Relaxed structures from a DFT study of Ni substituting for Si at the (112)[1-10] symmetric tilt grain boundary in C11b MoSi2

They can include metastable forms and reference structures, such as a clean host or a free molecule. Learned potentials proposed many of the starting structures, and made any amorphous part.

A periodic cell (27 Mo, 1 Ni and 53 Si atoms, net moment 0.9 μB), relaxed in r2SCAN:
81
Lattice="9.6053 0 0 0 9.6053 0 4.8027 4.8027 11.7272" pbc="T T T"
Mo 3.207 0.002 -0.001
Mo 6.395 0.001 -0.001
Mo 3.198 3.201 0.002
Mo 6.403 3.202 0.002
Mo 9.603 3.21 -0.001
Mo 3.198 6.406 0.002
Mo 6.403 6.407 0.002
Mo 9.604 6.398 -0.001
Si 1.513 1.516 1.33
Si 8.089 1.516 1.33
Si 4.801 1.596 1.296
Si 1.593 4.804 1.296
Si 4.801 4.804 1.294
Si 8.009 4.805 1.296
Si 4.801 8.013 1.296
Si 1.513 8.093 1.33
Si 8.089 8.092 1.33
Ni 9.604 9.607 2.542
Si 3.191 3.194 2.612
Si 6.411 3.195 2.612
Si 9.603 3.174 2.626
Si 3.191 6.415 2.612
Si 6.411 6.415 2.612
Si 9.604 6.435 2.626
Si 3.171 9.607 2.626
Si 6.432 9.607 2.626
Mo 1.629 1.633 3.935
Mo 4.801 1.605 3.915
Mo 7.972 1.633 3.936
Mo 4.801 4.805 3.91
Mo 8.001 4.805 3.915
Mo 11.207 4.804 3.915
Mo 1.63 7.976 3.936
Mo 4.801 8.005 3.915
Mo 7.974 7.977 3.935
Si 9.603 9.608 5.083
Si 3.205 3.207 5.204
Si 6.398 3.208 5.204
Si 9.604 3.203 5.203
Si 3.204 6.401 5.204
Si 6.398 6.401 5.204
Si 9.604 6.406 5.203
Si 3.199 9.607 5.203
Si 6.403 9.607 5.203
Si 4.801 4.804 6.533
Si 8.004 4.804 6.533
Si 11.204 4.804 6.533
Si 4.801 8.006 6.533
Si 8.011 8.014 6.525
Si 11.196 8.015 6.525
Si 4.802 11.207 6.533
Si 8.011 11.199 6.525
Si 11.196 11.199 6.525
Mo 9.604 3.203 7.823
Mo 6.405 6.408 7.817
Mo 9.604 6.404 7.823
Mo 12.803 6.407 7.817
Mo 6.402 9.606 7.823
Mo 9.604 9.606 7.815
Mo 12.806 9.607 7.823
Mo 6.405 12.806 7.817
Mo 12.803 12.805 7.817
Si 4.801 4.804 9.1
Si 8.002 4.804 9.111
Si 11.205 4.804 9.111
Si 4.801 8.005 9.111
Si 8.004 8.007 9.111
Si 11.203 8.007 9.111
Si 4.801 11.208 9.111
Si 8.004 11.207 9.111
Si 11.203 11.206 9.111
Si 6.407 6.41 10.442
Si 9.604 6.406 10.446
Si 12.8 6.41 10.442
Si 6.403 9.607 10.446
Si 9.603 9.607 10.447
Si 12.804 9.607 10.446
Si 6.407 12.804 10.442
Si 9.603 12.807 10.446
Si 12.8 12.803 10.442
Mo 4.801 4.804 11.634

A periodic cell (56 Mo, 1 Ni and 111 Si atoms), relaxed in r2SCAN with the first 20 atoms held:
168
Lattice="9.056 0 0 4.528 9.0347 0 0 0 28.2001" pbc="T T T"
Mo 1.132 0.516 0
Mo 5.66 0.516 0
Mo 5.66 5.033 0
Mo 10.188 5.033 0
Si 3.396 4.014 1.13
Si 7.924 4.014 1.13
Si 7.924 8.532 1.13
Si 12.452 8.532 1.13
Si 5.66 2.734 1.343
Si 10.188 2.734 1.343
Si 5.66 7.251 1.343
Si 10.188 7.251 1.343
Si 5.66 2.734 26.857
Si 10.188 2.734 26.857
Si 5.66 7.251 26.857
Si 10.188 7.251 26.857
Si 3.396 4.014 27.07
Si 7.924 4.014 27.07
Si 7.924 8.532 27.07
Si 12.452 8.532 27.07
Mo 3.396 1.693 2.202
Mo 7.924 1.693 2.203
Mo 3.396 6.21 2.202
Mo 7.924 6.21 2.202
Si 1.132 0.558 2.754
Si 5.66 0.558 2.751
Si 5.66 5.076 2.753
Si 10.188 5.075 2.751
Si 3.396 3.955 3.559
Si 7.923 3.955 3.559
Si 7.923 8.472 3.561
Si 12.452 8.473 3.561
Mo 5.66 2.819 4.092
Mo 10.188 2.818 4.094
Mo 5.66 7.337 4.095
Mo 10.188 7.336 4.092
Si 3.395 1.698 4.749
Si 3.396 6.216 4.75
Si 7.923 6.216 4.75
Si 7.924 1.698 4.751
Si 1.131 0.549 5.433
Si 5.66 0.549 5.419
Si 5.66 5.068 5.422
Si 10.188 5.067 5.417
Mo 3.395 3.949 6.09
Mo 7.924 3.949 6.091
Mo 7.922 8.468 6.092
Mo 12.452 8.469 6.094
Si 5.66 2.829 6.712
Si 10.187 2.826 6.714
Si 5.659 7.348 6.719
Si 10.187 7.346 6.712
Si 3.393 1.677 7.401
Si 7.925 1.679 7.412
Si 3.397 6.202 7.408
Si 7.923 6.201 7.409
Mo 1.132 0.556 8.04
Mo 5.657 0.557 8.014
Mo 5.659 5.075 8.016
Mo 10.19 5.076 8.007
Si 3.397 3.961 8.699
Si 7.922 3.96 8.703
Si 7.916 8.478 8.716
Si 12.457 8.478 8.719
Si 5.663 2.812 9.367
Si 10.186 2.795 9.352
Si 5.659 7.343 9.384
Si 10.186 7.32 9.358
Mo 3.395 1.685 10.011
Mo 7.924 1.682 10.013
Mo 3.396 6.206 10.008
Mo 7.921 6.207 10.005
Si 5.671 0.536 10.547
Si 10.187 5.057 10.546
Si 5.664 5.092 10.572
Si 1.124 0.557 10.699
Si 7.933 3.937 11.362
Si 3.402 3.956 11.36
Si 7.897 8.464 11.391
Si 12.468 8.47 11.405
Mo 5.668 2.804 11.886
Mo 10.188 2.865 11.881
Mo 5.657 7.297 11.935
Mo 10.181 7.313 11.892
Si 3.438 1.728 12.633
Si 8.03 1.698 12.777
Si 3.374 6.248 12.752
Si 7.939 6.264 12.759
Si 5.644 0.485 12.958
Si 5.673 4.986 12.973
Si 10.188 5.018 12.967
Ni 1.764 1.766 14.1
Mo 7.978 3.947 14.1
Mo 3.396 4.004 14.1
Mo 8.011 8.448 14.1
Mo 12.252 8.403 14.1
Si 5.559 8.771 14.1
Si 5.644 0.485 15.242
Si 5.674 4.986 15.228
Si 10.188 5.018 15.233
Si 8.03 1.698 15.422
Si 3.374 6.248 15.447
Si 7.939 6.264 15.441
Si 3.438 1.728 15.567
Mo 5.668 2.804 16.314
Mo 10.188 2.865 16.319
Mo 5.657 7.297 16.265
Mo 10.182 7.313 16.308
Si 7.933 3.937 16.838
Si 3.402 3.956 16.84
Si 7.897 8.464 16.809
Si 12.468 8.47 16.795
Si 1.124 0.557 17.501
Si 5.664 5.092 17.628
Si 5.671 0.536 17.653
Si 10.187 5.057 17.654
Mo 3.396 1.685 18.189
Mo 7.924 1.682 18.187
Mo 3.397 6.206 18.193
Mo 7.921 6.207 18.196
Si 5.663 2.812 18.834
Si 10.186 2.795 18.848
Si 5.659 7.343 18.816
Si 10.186 7.32 18.842
Si 3.398 3.961 19.501
Si 7.922 3.96 19.498
Si 7.916 8.478 19.484
Si 12.457 8.478 19.482
Mo 1.132 0.556 20.16
Mo 5.657 0.557 20.187
Mo 5.659 5.075 20.184
Mo 10.19 5.076 20.193
Si 3.393 1.677 20.799
Si 7.925 1.679 20.788
Si 3.397 6.202 20.792
Si 7.923 6.201 20.791
Si 5.66 2.829 21.488
Si 10.187 2.826 21.486
Si 5.659 7.348 21.481
Si 10.187 7.346 21.488
Mo 3.395 3.949 22.11
Mo 7.924 3.949 22.109
Mo 7.922 8.468 22.108
Mo 12.452 8.469 22.106
Si 1.131 0.549 22.768
Si 5.66 0.549 22.781
Si 5.66 5.068 22.778
Si 10.188 5.067 22.783
Si 7.924 1.698 23.449
Si 3.396 6.216 23.45
Si 3.395 1.698 23.451
Si 7.923 6.216 23.45
Mo 5.66 2.819 24.108
Mo 10.187 2.818 24.106
Mo 5.659 7.337 24.105
Mo 10.188 7.337 24.108
Si 3.396 3.955 24.641
Si 7.923 3.955 24.64
Si 7.923 8.472 24.639
Si 12.452 8.473 24.639
Si 1.131 0.558 25.445
Si 5.66 0.558 25.449
Si 5.66 5.076 25.447
Si 10.188 5.075 25.449
Mo 3.395 1.692 25.998
Mo 7.924 1.693 25.997
Mo 3.396 6.21 25.998
Mo 7.924 6.21 25.998

A periodic cell (56 Mo and 112 Si atoms), relaxed in r2SCAN with the first 20 atoms held:
168
Lattice="9.056 0 0 4.528 9.0347 0 0 0 28.2001" pbc="T T T"
Mo 1.132 0.516 0
Mo 5.66 0.516 0
Mo 5.66 5.033 0
Mo 10.188 5.033 0
Si 3.396 4.014 1.13
Si 7.924 4.014 1.13
Si 7.924 8.532 1.13
Si 12.452 8.532 1.13
Si 5.66 2.734 1.343
Si 10.188 2.734 1.343
Si 5.66 7.251 1.343
Si 10.188 7.251 1.343
Si 5.66 2.734 26.857
Si 10.188 2.734 26.857
Si 5.66 7.251 26.857
Si 10.188 7.251 26.857
Si 3.396 4.014 27.07
Si 7.924 4.014 27.07
Si 7.924 8.532 27.07
Si 12.452 8.532 27.07
Mo 3.396 1.692 2.205
Mo 7.924 1.692 2.205
Mo 3.396 6.21 2.204
Mo 7.924 6.21 2.205
Si 5.66 0.559 2.749
Si 10.188 5.076 2.75
Si 1.132 0.559 2.753
Si 5.66 5.077 2.751
Si 3.396 3.956 3.56
Si 7.923 3.956 3.56
Si 7.923 8.473 3.561
Si 12.452 8.473 3.561
Mo 5.66 2.821 4.096
Mo 10.187 2.82 4.098
Mo 5.66 7.339 4.098
Mo 10.188 7.339 4.096
Si 3.395 1.701 4.749
Si 7.923 1.701 4.749
Si 3.396 6.219 4.749
Si 7.923 6.219 4.748
Si 1.131 0.552 5.431
Si 5.659 0.552 5.417
Si 5.659 5.07 5.42
Si 10.187 5.069 5.416
Mo 3.394 3.953 6.095
Mo 7.924 3.953 6.095
Mo 7.922 8.473 6.097
Mo 12.452 8.473 6.097
Si 5.659 2.835 6.709
Si 10.187 2.832 6.708
Si 5.659 7.353 6.713
Si 10.187 7.352 6.709
Si 3.394 1.683 7.404
Si 7.924 1.683 7.406
Si 3.397 6.206 7.403
Si 7.921 6.206 7.403
Mo 1.131 0.565 8.047
Mo 5.659 0.566 8.019
Mo 5.659 5.082 8.02
Mo 10.187 5.083 8.019
Si 3.396 3.969 8.696
Si 7.922 3.969 8.696
Si 7.918 8.488 8.709
Si 12.455 8.488 8.709
Si 10.186 2.792 9.34
Si 5.659 2.82 9.367
Si 10.186 7.334 9.354
Si 5.659 7.354 9.371
Mo 3.391 1.7 10.031
Mo 7.926 1.7 10.032
Mo 3.395 6.217 10.015
Mo 7.921 6.217 10.014
Si 5.659 0.549 10.539
Si 10.186 5.086 10.542
Si 5.659 5.1 10.562
Si 1.129 0.574 10.708
Si 3.402 3.964 11.346
Si 7.916 3.962 11.348
Si 7.896 8.478 11.386
Si 12.476 8.479 11.387
Mo 5.659 2.822 11.9
Mo 10.187 2.881 11.909
Mo 5.658 7.305 11.924
Mo 10.185 7.333 11.892
Si 3.418 1.724 12.697
Si 7.914 1.724 12.714
Si 3.369 6.267 12.743
Si 7.947 6.27 12.744
Si 5.661 0.495 12.958
Si 5.66 5.013 12.971
Si 10.184 5.052 12.972
Si 1.182 1.917 14.1
Mo 3.35 3.966 14.1
Mo 7.962 3.968 14.1
Mo 8.066 8.448 14.1
Mo 12.298 8.442 14.1
Si 5.651 8.583 14.1
Si 5.661 0.495 15.242
Si 5.66 5.013 15.229
Si 10.184 5.052 15.228
Si 3.418 1.724 15.503
Si 7.914 1.724 15.486
Si 3.369 6.267 15.457
Si 7.947 6.27 15.456
Mo 5.659 2.822 16.3
Mo 10.187 2.881 16.291
Mo 5.658 7.305 16.276
Mo 10.185 7.333 16.308
Si 7.896 8.478 16.814
Si 12.476 8.479 16.813
Si 3.402 3.964 16.854
Si 7.916 3.962 16.852
Si 1.129 0.574 17.492
Si 5.659 5.1 17.638
Si 5.659 0.549 17.661
Si 10.187 5.086 17.658
Mo 3.391 1.7 18.169
Mo 7.926 1.7 18.168
Mo 3.396 6.217 18.185
Mo 7.921 6.217 18.186
Si 5.659 2.82 18.833
Si 10.187 7.334 18.846
Si 5.659 7.354 18.829
Si 10.186 2.792 18.86
Si 3.396 3.969 19.504
Si 7.922 3.969 19.504
Si 7.918 8.488 19.491
Si 12.456 8.489 19.491
Mo 1.131 0.565 20.153
Mo 5.659 0.566 20.181
Mo 5.659 5.081 20.18
Mo 10.187 5.083 20.181
Si 3.394 1.683 20.796
Si 7.924 1.683 20.794
Si 3.397 6.206 20.797
Si 7.921 6.206 20.797
Si 5.659 2.835 21.491
Si 10.187 2.832 21.492
Si 5.659 7.353 21.487
Si 10.187 7.352 21.491
Mo 3.394 3.953 22.105
Mo 7.924 3.953 22.105
Mo 7.922 8.473 22.103
Mo 12.452 8.473 22.103
Si 1.131 0.552 22.769
Si 5.659 0.552 22.783
Si 5.659 5.07 22.78
Si 10.187 5.069 22.784
Si 3.395 1.701 23.451
Si 7.924 1.701 23.451
Si 3.396 6.219 23.451
Si 7.923 6.219 23.451
Mo 5.66 2.821 24.104
Mo 10.187 2.82 24.102
Mo 5.66 7.339 24.102
Mo 10.187 7.339 24.104
Si 3.396 3.956 24.64
Si 7.923 3.956 24.64
Si 7.923 8.473 24.639
Si 12.452 8.473 24.639
Si 1.132 0.559 25.447
Si 5.66 5.077 25.449
Si 5.66 0.559 25.451
Si 10.188 5.076 25.45
Mo 3.396 1.692 25.995
Mo 7.924 1.692 25.995
Mo 3.396 6.21 25.995
Mo 7.924 6.21 25.995

A periodic cell (56 Mo, 1 Ni and 111 Si atoms, net moment 0.4 μB), relaxed in r2SCAN with the first 20 atoms held:
168
Lattice="9.056 0 0 4.528 9.0347 0 0 0 28.2001" pbc="T T T"
Mo 1.132 0.516 0
Mo 5.66 0.516 0
Mo 5.66 5.033 0
Mo 10.188 5.033 0
Si 3.396 4.014 1.13
Si 7.924 4.014 1.13
Si 7.924 8.532 1.13
Si 12.452 8.532 1.13
Si 5.66 2.734 1.343
Si 10.188 2.734 1.343
Si 5.66 7.251 1.343
Si 10.188 7.251 1.343
Si 5.66 2.734 26.857
Si 10.188 2.734 26.857
Si 5.66 7.251 26.857
Si 10.188 7.251 26.857
Si 3.396 4.014 27.07
Si 7.924 4.014 27.07
Si 7.924 8.532 27.07
Si 12.452 8.532 27.07
Mo 3.396 1.694 2.197
Mo 7.923 1.694 2.197
Mo 3.396 6.212 2.198
Mo 7.924 6.212 2.198
Si 1.132 0.559 2.752
Si 5.66 0.559 2.753
Si 5.66 5.076 2.753
Si 10.188 5.077 2.753
Si 3.395 3.958 3.558
Si 7.924 3.958 3.558
Si 7.923 8.475 3.56
Si 12.452 8.475 3.56
Mo 5.66 2.822 4.088
Mo 10.187 2.823 4.084
Mo 5.66 7.338 4.086
Mo 10.188 7.338 4.088
Si 3.396 1.702 4.748
Si 7.923 1.702 4.748
Si 3.396 6.219 4.75
Si 7.923 6.219 4.751
Si 1.131 0.553 5.409
Si 5.659 0.554 5.421
Si 5.659 5.074 5.42
Si 10.188 5.069 5.418
Mo 3.395 3.956 6.086
Mo 7.924 3.956 6.086
Mo 7.927 8.471 6.085
Mo 12.448 8.471 6.085
Si 5.659 2.837 6.714
Si 10.187 2.827 6.724
Si 5.659 7.35 6.728
Si 10.187 7.342 6.716
Si 3.393 1.687 7.404
Si 7.925 1.687 7.404
Si 3.398 6.208 7.411
Si 7.921 6.208 7.411
Mo 1.131 0.558 7.965
Mo 5.659 0.564 8.009
Mo 5.659 5.081 8.012
Mo 10.187 5.073 8.009
Si 3.382 3.956 8.701
Si 7.936 3.956 8.701
Si 7.893 8.493 8.721
Si 12.481 8.493 8.721
Si 5.659 2.82 9.348
Si 10.186 2.707 9.43
Si 10.187 7.328 9.364
Si 5.659 7.405 9.446
Mo 3.435 1.707 10.007
Mo 7.883 1.706 10.007
Mo 3.385 6.2 10.007
Mo 7.933 6.2 10.007
Si 5.659 0.541 10.548
Si 10.187 5.046 10.543
Si 5.659 5.083 10.548
Ni 1.131 0.479 10.575
Si 7.819 8.497 11.346
Si 12.555 8.497 11.346
Si 3.394 3.95 11.355
Si 7.923 3.949 11.355
Mo 5.659 2.795 11.895
Mo 10.187 2.855 11.936
Mo 10.187 7.326 11.905
Mo 5.658 7.227 11.958
Si 3.383 1.765 12.741
Si 7.934 1.765 12.741
Si 1.13 0.485 12.813
Si 3.385 6.286 12.758
Si 7.933 6.286 12.758
Si 5.658 0.483 12.958
Si 5.658 4.969 12.971
Si 10.186 5.03 12.97
Mo 3.389 3.973 14.114
Mo 7.928 3.973 14.114
Mo 7.938 8.492 14.125
Mo 12.434 8.492 14.126
Si 1.13 0.46 15.134
Si 5.658 0.466 15.222
Si 5.659 4.995 15.228
Si 10.187 4.992 15.228
Si 3.39 1.751 15.423
Si 7.928 1.752 15.423
Si 3.392 6.275 15.431
Si 7.926 6.275 15.431
Mo 5.659 2.798 16.302
Mo 10.187 2.793 16.289
Mo 5.659 7.319 16.297
Mo 10.187 7.311 16.31
Si 3.396 3.934 16.834
Si 7.922 3.934 16.834
Si 7.922 8.457 16.832
Si 12.452 8.457 16.832
Si 1.131 0.542 17.612
Si 5.659 0.541 17.645
Si 5.659 5.061 17.648
Si 10.187 5.056 17.647
Mo 3.394 1.677 18.193
Mo 7.924 1.677 18.193
Mo 3.396 6.193 18.196
Mo 7.923 6.193 18.196
Si 5.659 2.798 18.836
Si 10.187 2.794 18.831
Si 5.659 7.321 18.832
Si 10.187 7.316 18.841
Si 3.395 3.948 19.502
Si 7.924 3.948 19.502
Si 7.922 8.467 19.5
Si 12.453 8.467 19.5
Mo 1.131 0.549 20.181
Mo 5.659 0.549 20.187
Mo 5.659 5.067 20.188
Mo 10.187 5.066 20.187
Si 3.394 1.673 20.795
Si 7.924 1.673 20.795
Si 3.396 6.19 20.797
Si 7.923 6.19 20.797
Si 5.659 2.82 21.491
Si 10.187 2.819 21.489
Si 5.659 7.338 21.489
Si 10.187 7.337 21.491
Mo 3.395 3.943 22.11
Mo 7.924 3.943 22.11
Mo 7.923 8.46 22.11
Mo 12.451 8.46 22.11
Si 1.131 0.543 22.78
Si 5.659 0.543 22.784
Si 5.659 5.061 22.784
Si 10.187 5.06 22.784
Si 3.395 1.693 23.452
Si 7.924 1.693 23.452
Si 3.396 6.211 23.452
Si 7.923 6.211 23.452
Mo 5.66 2.815 24.108
Mo 10.187 2.814 24.107
Mo 5.66 7.332 24.107
Mo 10.188 7.332 24.108
Si 3.395 3.951 24.642
Si 7.924 3.951 24.642
Si 7.923 8.468 24.642
Si 12.452 8.468 24.642
Si 1.132 0.555 25.451
Si 5.66 0.555 25.452
Si 5.66 5.072 25.452
Si 10.188 5.072 25.452
Mo 3.396 1.691 25.997
Mo 7.924 1.691 25.997
Mo 3.396 6.208 25.997
Mo 7.924 6.208 25.997

A periodic cell (56 Mo, 1 Ni and 111 Si atoms), relaxed in r2SCAN with the first 20 atoms held:
168
Lattice="9.056 0 0 4.528 9.0347 0 0 0 28.2001" pbc="T T T"
Mo 1.132 0.516 0
Mo 5.66 0.516 0
Mo 5.66 5.033 0
Mo 10.188 5.033 0
Si 3.396 4.014 1.13
Si 7.924 4.014 1.13
Si 7.924 8.532 1.13
Si 12.452 8.532 1.13
Si 5.66 2.734 1.343
Si 10.188 2.734 1.343
Si 5.66 7.251 1.343
Si 10.188 7.251 1.343
Si 5.66 2.734 26.857
Si 10.188 2.734 26.857
Si 5.66 7.251 26.857
Si 10.188 7.251 26.857
Si 3.396 4.014 27.07
Si 7.924 4.014 27.07
Si 7.924 8.532 27.07
Si 12.452 8.532 27.07
Mo 3.396 1.695 2.198
Mo 7.924 1.694 2.198
Mo 3.396 6.212 2.199
Mo 7.924 6.212 2.198
Si 1.132 0.559 2.749
Si 5.66 0.559 2.749
Si 5.66 5.077 2.749
Si 10.188 5.077 2.749
Si 3.396 3.959 3.557
Si 7.924 3.959 3.556
Si 7.923 8.475 3.557
Si 12.451 8.475 3.557
Mo 5.66 2.822 4.087
Mo 10.187 2.822 4.087
Mo 5.66 7.34 4.088
Mo 10.187 7.34 4.088
Si 3.395 1.702 4.744
Si 7.923 1.702 4.744
Si 3.396 6.22 4.747
Si 7.924 6.219 4.745
Si 1.131 0.554 5.414
Si 5.659 0.554 5.414
Si 5.658 5.073 5.415
Si 10.189 5.073 5.415
Mo 3.395 3.958 6.082
Mo 7.923 3.956 6.084
Mo 7.923 8.473 6.084
Mo 12.451 8.472 6.086
Si 5.659 2.833 6.705
Si 10.187 2.833 6.705
Si 5.659 7.35 6.711
Si 10.187 7.35 6.711
Si 3.395 1.69 7.391
Si 7.923 1.686 7.396
Si 3.395 6.205 7.409
Si 7.923 6.207 7.402
Mo 1.128 0.563 8.003
Mo 5.662 0.563 8.003
Mo 5.658 5.085 8.006
Mo 10.188 5.085 8.006
Si 3.395 3.965 8.718
Si 7.923 3.972 8.698
Si 7.923 8.484 8.707
Si 12.451 8.475 8.711
Si 5.655 2.82 9.348
Si 10.191 2.82 9.348
Si 5.66 7.334 9.372
Si 10.186 7.334 9.372
Mo 3.395 1.687 9.954
Mo 7.923 1.69 9.988
Mo 3.395 6.204 10.015
Mo 7.923 6.219 10
Si 1.109 0.563 10.547
Si 5.682 0.563 10.547
Si 5.654 5.075 10.556
Si 10.192 5.075 10.556
Si 7.923 3.971 11.351
Si 12.451 8.484 11.419
Si 7.923 8.553 11.427
Si 3.395 3.839 11.473
Mo 5.721 2.832 11.864
Mo 10.124 2.832 11.864
Mo 5.658 7.334 11.907
Mo 10.188 7.335 11.907
Si 7.923 1.741 12.744
Ni 3.394 1.763 12.79
Si 3.395 6.296 12.774
Si 7.923 6.292 12.757
Si 1.415 0.561 12.909
Si 5.371 0.561 12.908
Si 5.645 5.005 12.964
Si 10.2 5.004 12.964
Mo 7.923 3.974 14.098
Mo 12.452 8.494 14.138
Mo 3.395 4.047 14.164
Mo 7.923 8.437 14.196
Si 1.095 0.439 15.187
Si 5.697 0.439 15.186
Si 5.652 4.99 15.234
Si 10.195 4.99 15.234
Si 3.396 1.768 15.256
Si 7.924 1.753 15.412
Si 3.396 6.285 15.447
Si 7.924 6.251 15.461
Mo 5.663 2.789 16.3
Mo 10.184 2.789 16.3
Mo 5.659 7.307 16.318
Mo 10.189 7.307 16.318
Si 3.396 3.914 16.835
Si 7.924 3.924 16.84
Si 7.924 8.466 16.843
Si 12.452 8.453 16.85
Si 1.144 0.545 17.629
Si 5.648 0.545 17.629
Si 5.656 5.051 17.652
Si 10.193 5.051 17.652
Mo 3.396 1.676 18.22
Mo 7.924 1.672 18.205
Mo 3.396 6.189 18.216
Mo 7.924 6.188 18.202
Si 5.661 2.793 18.837
Si 10.187 2.793 18.837
Si 5.66 7.317 18.845
Si 10.188 7.317 18.845
Si 3.396 3.945 19.505
Si 7.924 3.943 19.506
Si 7.924 8.464 19.506
Si 12.452 8.463 19.505
Mo 1.13 0.546 20.192
Mo 5.661 0.546 20.192
Mo 5.662 5.064 20.195
Mo 10.186 5.064 20.195
Si 3.396 1.674 20.794
Si 7.924 1.671 20.799
Si 3.396 6.189 20.803
Si 7.924 6.189 20.802
Si 5.659 2.818 21.493
Si 10.188 2.818 21.493
Si 5.66 7.336 21.494
Si 10.188 7.336 21.494
Mo 3.396 3.942 22.118
Mo 7.924 3.942 22.117
Mo 7.924 8.46 22.116
Mo 12.452 8.459 22.117
Si 1.132 0.543 22.785
Si 5.66 0.543 22.785
Si 5.66 5.06 22.787
Si 10.188 5.06 22.787
Si 3.396 1.692 23.455
Si 7.924 1.692 23.455
Si 3.396 6.21 23.456
Si 7.924 6.21 23.455
Mo 5.66 2.814 24.113
Mo 10.188 2.814 24.113
Mo 5.66 7.332 24.113
Mo 10.188 7.332 24.113
Si 3.396 3.951 24.644
Si 7.924 3.951 24.644
Si 7.924 8.468 24.644
Si 12.452 8.468 24.645
Si 1.132 0.555 25.452
Si 5.66 0.555 25.452
Si 5.66 5.072 25.452
Si 10.188 5.072 25.452
Mo 3.396 1.691 26.001
Mo 7.924 1.691 26.001
Mo 3.396 6.208 26.001
Mo 7.924 6.208 26.001

A periodic cell (56 Mo, 1 Ni and 111 Si atoms, net moment 0.7 μB), relaxed in r2SCAN with the first 20 atoms held:
168
Lattice="9.056 0 0 4.528 9.0347 0 0 0 28.2001" pbc="T T T"
Mo 1.132 0.516 0
Mo 5.66 0.516 0
Mo 5.66 5.033 0
Mo 10.188 5.033 0
Si 3.396 4.014 1.13
Si 7.924 4.014 1.13
Si 7.924 8.532 1.13
Si 12.452 8.532 1.13
Si 5.66 2.734 1.343
Si 10.188 2.734 1.343
Si 5.66 7.251 1.343
Si 10.188 7.251 1.343
Si 5.66 2.734 26.857
Si 10.188 2.734 26.857
Si 5.66 7.251 26.857
Si 10.188 7.251 26.857
Si 3.396 4.014 27.07
Si 7.924 4.014 27.07
Si 7.924 8.532 27.07
Si 12.452 8.532 27.07
Mo 3.396 1.695 2.198
Mo 7.924 1.694 2.196
Mo 3.396 6.211 2.196
Mo 7.924 6.211 2.197
Si 1.132 0.559 2.75
Si 5.659 0.559 2.75
Si 5.659 5.077 2.749
Si 10.188 5.077 2.749
Si 3.396 3.96 3.564
Si 7.924 3.959 3.557
Si 7.924 8.476 3.556
Si 12.452 8.475 3.554
Mo 5.66 2.822 4.086
Mo 10.187 2.822 4.086
Mo 5.66 7.339 4.085
Mo 10.187 7.339 4.085
Si 3.396 1.703 4.747
Si 7.923 1.702 4.744
Si 3.396 6.218 4.745
Si 7.924 6.22 4.746
Si 1.133 0.556 5.413
Si 5.658 0.556 5.413
Si 5.658 5.069 5.414
Si 10.19 5.069 5.414
Mo 3.396 3.957 6.086
Mo 7.923 3.953 6.083
Mo 7.923 8.473 6.085
Mo 12.451 8.474 6.075
Si 5.652 2.834 6.713
Si 10.194 2.834 6.713
Si 5.659 7.347 6.706
Si 10.188 7.347 6.706
Si 3.395 1.702 7.406
Si 7.923 1.687 7.392
Si 3.395 6.199 7.391
Si 7.923 6.199 7.405
Mo 1.137 0.564 8.003
Mo 5.654 0.564 8.003
Mo 5.665 5.076 8.005
Mo 10.182 5.076 8.005
Si 7.923 3.961 8.704
Si 7.923 8.474 8.696
Si 12.451 8.483 8.683
Si 3.395 3.989 8.837
Si 5.648 2.806 9.365
Si 10.198 2.806 9.365
Si 5.673 7.324 9.357
Si 10.172 7.324 9.357
Mo 3.395 1.672 9.993
Mo 7.923 1.686 9.998
Mo 7.923 6.2 10.011
Mo 3.395 6.285 9.952
Si 1.129 0.547 10.542
Si 5.662 0.547 10.542
Si 5.55 5.029 10.542
Si 10.297 5.029 10.542
Si 12.451 8.465 11.348
Si 7.923 3.957 11.36
Si 7.923 8.469 11.366
Ni 3.395 4.099 11.535
Mo 5.714 2.768 11.907
Mo 10.131 2.768 11.907
Mo 5.668 7.321 11.895
Mo 10.178 7.321 11.895
Si 3.395 1.867 12.66
Si 3.394 6.263 12.694
Si 7.923 6.261 12.739
Si 7.923 1.763 12.763
Si 5.564 4.973 12.925
Si 10.28 4.973 12.926
Si 1.138 0.477 12.956
Si 5.651 0.477 12.956
Mo 7.922 3.982 14.126
Mo 7.922 8.492 14.105
Mo 12.45 8.477 14.104
Mo 3.394 3.967 14.202
Si 1.135 0.474 15.218
Si 5.654 0.474 15.218
Si 5.675 4.986 15.203
Si 10.17 4.986 15.203
Si 3.395 1.752 15.432
Si 7.923 1.755 15.429
Si 3.395 6.268 15.442
Si 7.923 6.28 15.415
Mo 5.659 2.796 16.308
Mo 10.187 2.796 16.309
Mo 5.66 7.317 16.302
Mo 10.186 7.317 16.302
Si 7.923 3.938 16.836
Si 7.923 8.452 16.838
Si 12.451 8.451 16.837
Si 3.395 3.938 16.856
Si 1.131 0.541 17.647
Si 5.66 0.541 17.647
Si 5.658 5.061 17.641
Si 10.189 5.061 17.641
Mo 3.395 1.676 18.198
Mo 7.923 1.675 18.197
Mo 3.395 6.197 18.206
Mo 7.923 6.195 18.198
Si 5.659 2.8 18.841
Si 10.187 2.8 18.841
Si 5.66 7.316 18.84
Si 10.187 7.316 18.84
Si 3.395 3.95 19.509
Si 7.923 3.95 19.505
Si 7.923 8.466 19.506
Si 12.451 8.467 19.506
Mo 1.132 0.55 20.19
Mo 5.659 0.55 20.19
Mo 5.66 5.066 20.189
Mo 10.187 5.066 20.189
Si 3.395 1.673 20.801
Si 7.923 1.673 20.8
Si 3.395 6.191 20.802
Si 7.923 6.191 20.798
Si 5.659 2.821 21.493
Si 10.187 2.821 21.493
Si 5.66 7.338 21.494
Si 10.187 7.338 21.494
Mo 3.396 3.944 22.114
Mo 7.923 3.943 22.113
Mo 7.923 8.461 22.113
Mo 12.451 8.461 22.113
Si 1.131 0.543 22.786
Si 5.66 0.543 22.786
Si 5.66 5.061 22.786
Si 10.188 5.061 22.786
Si 3.396 1.694 23.455
Si 7.924 1.694 23.455
Si 3.396 6.211 23.455
Si 7.923 6.211 23.455
Mo 5.66 2.815 24.11
Mo 10.187 2.815 24.11
Mo 5.66 7.332 24.11
Mo 10.188 7.332 24.11
Si 3.396 3.951 24.644
Si 7.924 3.951 24.643
Si 7.924 8.468 24.643
Si 12.452 8.469 24.644
Si 1.132 0.555 25.453
Si 5.66 0.555 25.453
Si 5.66 5.072 25.453
Si 10.188 5.072 25.453
Mo 3.396 1.691 25.999
Mo 7.924 1.691 25.999
Mo 3.396 6.208 25.999
Mo 7.924 6.208 25.999
